Relaxed structures: Pmmn CuTe(001) on I4/mmm Ca4P2O(001)

8 cells of CuTe(001) on 5 of Ca4P2O(001), with [100] along [1-10]; the film is strained by −0.5% and −0.8% in the plane and +0.5% along its normal. The learned potential PET-MAD placed the film on the substrate, for up to three pairs of terminations. DFT then relaxed up to 6 Å on each side of the interface, with the rest of the substrate held and the rest of the film rigid, and the same atoms of each slab alone.

The interface (60 Ca, 32 Cu, 15 O, 30 P and 32 Te atoms), relaxed in r2SCAN+rVV10:
169
Lattice="4.4829 4.4829 0 -13.4488 8.9659 0 0 0 48" pbc="T T F"
Ca 0.003 0.005 7.134
Ca -4.481 4.488 7.134
Ca 0.002 4.488 7.134
Ca -8.963 8.971 7.134
Ca -4.481 8.971 7.134
P -2.247 2.239 7.583
P 2.236 2.239 7.583
P -6.73 6.722 7.583
P -2.247 6.722 7.583
P -6.73 11.205 7.583
Ca -0.003 2.241 9.647
O -4.484 4.481 9.603
Ca -2.244 4.482 9.644
O -0.001 4.481 9.603
Ca 2.239 4.482 9.644
O 4.482 4.481 9.603
Ca -8.969 6.724 9.647
Ca -4.486 6.724 9.647
Ca -0.003 6.724 9.647
Ca -11.21 8.965 9.644
O -8.967 8.964 9.603
Ca -6.727 8.965 9.644
O -4.484 8.964 9.603
Ca -2.244 8.965 9.644
Ca -8.969 11.207 9.647
P -2.241 2.241 11.704
P 2.241 2.242 11.704
P -6.724 6.724 11.704
P -2.242 6.724 11.704
P -6.724 11.207 11.704
Ca 0 0 12.263
Ca -4.483 4.483 12.263
Ca 0 4.483 12.263
Ca -8.966 8.966 12.263
Ca -4.483 8.966 12.263
Ca -2.241 2.241 14.566
Ca 2.241 2.242 14.566
Ca -6.724 6.724 14.566
Ca -2.242 6.724 14.566
Ca -6.724 11.207 14.566
P 0 0 15.126
P -4.483 4.483 15.126
P 0 4.483 15.126
P -8.966 8.966 15.126
P -4.483 8.966 15.126
O -2.241 2.241 17.167
Ca 0 2.242 17.167
O 2.241 2.242 17.167
Ca -6.724 4.483 17.167
Ca -2.242 4.483 17.167
Ca 2.241 4.483 17.167
Ca -8.966 6.724 17.167
O -6.724 6.724 17.167
Ca -4.483 6.724 17.167
O -2.242 6.724 17.167
Ca 0 6.724 17.167
Ca -11.207 8.966 17.167
Ca -6.724 8.966 17.167
Ca -8.966 11.207 17.167
O -6.724 11.207 17.167
P 0 0 19.208
P -4.483 4.483 19.208
P 0 4.483 19.208
P -8.966 8.966 19.208
P -4.483 8.966 19.208
Ca -2.241 2.241 19.767
Ca 2.241 2.242 19.767
Ca -6.724 6.724 19.767
Ca -2.242 6.724 19.767
Ca -6.724 11.207 19.767
Ca 0 0 22.071
Ca -4.483 4.483 22.071
Ca 0 4.483 22.071
Ca -8.966 8.966 22.071
Ca -4.483 8.966 22.071
P -2.241 2.241 22.63
P 2.241 2.242 22.63
P -6.724 6.724 22.63
P -2.242 6.724 22.63
P -6.724 11.207 22.63
Ca -2.241 4.482 24.649
Ca 0 6.724 24.649
O -8.965 8.965 24.63
Ca 0.006 2.237 24.666
Ca -6.728 4.488 24.665
O -4.483 4.484 24.651
O 0.002 4.482 24.652
Ca 2.246 4.478 24.666
Ca -8.969 6.731 24.695
Ca -4.487 6.728 24.664
O -13.446 8.964 24.687
Ca -11.2 8.962 24.698
Ca -6.73 8.969 24.694
O -4.484 8.967 24.684
Ca -8.962 11.201 24.695
P -2.253 2.254 26.63
P -2.229 6.712 26.629
P 2.226 2.259 26.666
P -6.706 6.707 26.663
P -6.723 11.205 26.693
Ca -4.474 4.476 27.201
Ca -0.007 4.491 27.203
Ca -0.012 0.01 27.27
Ca -4.472 8.952 27.265
Ca -8.959 8.965 27.394
Te -8.671 6.437 30.023
Te -6.433 8.672 30.031
Te -11.465 9.226 30.028
Te -9.227 11.462 30.023
Te -0.821 3.058 30.068
Te 1.419 5.301 30.072
Te -3.629 5.871 30.071
Te -1.385 8.111 30.071
Cu 0.587 1.652 31.721
Cu 2.829 3.894 31.719
Cu -2.222 4.467 31.73
Cu -7.277 5.037 31.718
Cu 0.017 6.705 31.733
Cu -5.035 7.28 31.722
Cu -10.071 7.829 31.714
Cu -7.827 10.07 31.715
Cu -7.549 7.543 32.245
Cu -5.311 9.805 32.231
Cu -10.35 10.353 32.243
Cu -8.1 12.579 32.23
Cu -1.94 1.944 32.274
Cu 0.3 4.178 32.259
Cu -4.75 4.75 32.258
Cu -2.505 6.991 32.276
Te -0.53 0.527 33.882
Te 1.704 2.776 33.906
Te -3.345 3.343 33.905
Te -1.104 5.586 33.906
Te -6.152 6.154 33.905
Te -3.92 8.403 33.884
Te -8.949 8.949 33.873
Te -6.708 11.19 33.901
Te -0.828 3.07 37.142
Te 1.414 5.312 37.142
Te -3.63 5.872 37.142
Te -8.673 6.433 37.142
Te -1.388 8.114 37.142
Te -6.431 8.674 37.142
Te -11.475 9.234 37.142
Te -9.233 11.476 37.142
Cu 0.582 1.676 38.801
Cu 2.824 3.918 38.801
Cu -2.219 4.478 38.801
Cu -7.263 5.038 38.801
Cu 0.022 6.72 38.801
Cu -5.021 7.28 38.801
Cu -10.065 7.84 38.801
Cu -7.823 10.082 38.801
Cu -1.944 1.951 39.334
Cu 0.298 4.193 39.334
Cu -4.746 4.753 39.334
Cu -2.504 6.995 39.334
Cu -7.548 7.555 39.334
Cu -5.306 9.796 39.334
Cu -10.349 10.357 39.334
Cu -8.108 12.598 39.334
Te -0.551 0.546 41.003
Te 1.691 2.788 41.003
Te -3.352 3.348 41.003
Te -1.111 5.59 41.003
Te -6.154 6.15 41.003
Te -3.913 8.391 41.003
Te -8.956 8.952 41.003
Te -6.715 11.193 41.003

The strained slab of Pmmn CuTe(001) alone (32 Cu and 32 Te atoms), relaxed in r2SCAN+rVV10:
64
Lattice="4.4829 4.4829 0 -13.4488 8.9659 0 0 0 24" pbc="T T F"
Te -0.823 3.067 6.561
Te 1.418 5.309 6.561
Te -3.625 5.869 6.56
Te -8.669 6.429 6.56
Te -1.383 8.11 6.56
Te -6.427 8.671 6.559
Te -11.471 9.23 6.561
Te -9.23 11.473 6.559
Cu 0.578 1.665 8.215
Cu 2.819 3.908 8.215
Cu -2.226 4.466 8.215
Cu -7.269 5.027 8.214
Cu 0.018 6.711 8.216
Cu -5.024 7.271 8.214
Cu -10.068 7.832 8.215
Cu -7.831 10.069 8.214
Cu -1.943 1.947 8.743
Cu 0.297 4.187 8.742
Cu -4.746 4.749 8.741
Cu -2.504 6.989 8.741
Cu -7.547 7.549 8.741
Cu -5.308 9.79 8.741
Cu -10.349 10.353 8.742
Cu -8.11 12.591 8.74
Te -0.543 0.545 10.391
Te 1.698 2.786 10.391
Te -3.346 3.348 10.392
Te -1.104 5.589 10.39
Te -6.147 6.149 10.39
Te -3.905 8.391 10.391
Te -8.949 8.95 10.392
Te -6.708 11.192 10.389
Te -0.832 3.065 13.543
Te 1.409 5.307 13.543
Te -3.634 5.867 13.543
Te -8.677 6.427 13.543
Te -1.393 8.109 13.543
Te -6.436 8.669 13.543
Te -11.479 9.229 13.543
Te -9.238 11.471 13.543
Cu 0.578 1.671 15.203
Cu 2.82 3.913 15.203
Cu -2.224 4.473 15.203
Cu -7.267 5.033 15.203
Cu 0.018 6.714 15.203
Cu -5.026 7.275 15.203
Cu -10.069 7.835 15.203
Cu -7.827 10.076 15.203
Cu -1.948 1.946 15.735
Cu 0.293 4.188 15.735
Cu -4.75 4.748 15.735
Cu -2.509 6.989 15.735
Cu -7.552 7.55 15.735
Cu -5.31 9.791 15.735
Cu -10.354 10.352 15.735
Cu -8.112 12.593 15.735
Te -0.555 0.541 17.405
Te 1.687 2.783 17.405
Te -3.357 3.343 17.405
Te -1.115 5.584 17.405
Te -6.158 6.145 17.405
Te -3.917 8.386 17.405
Te -8.96 8.947 17.405
Te -6.719 11.188 17.405
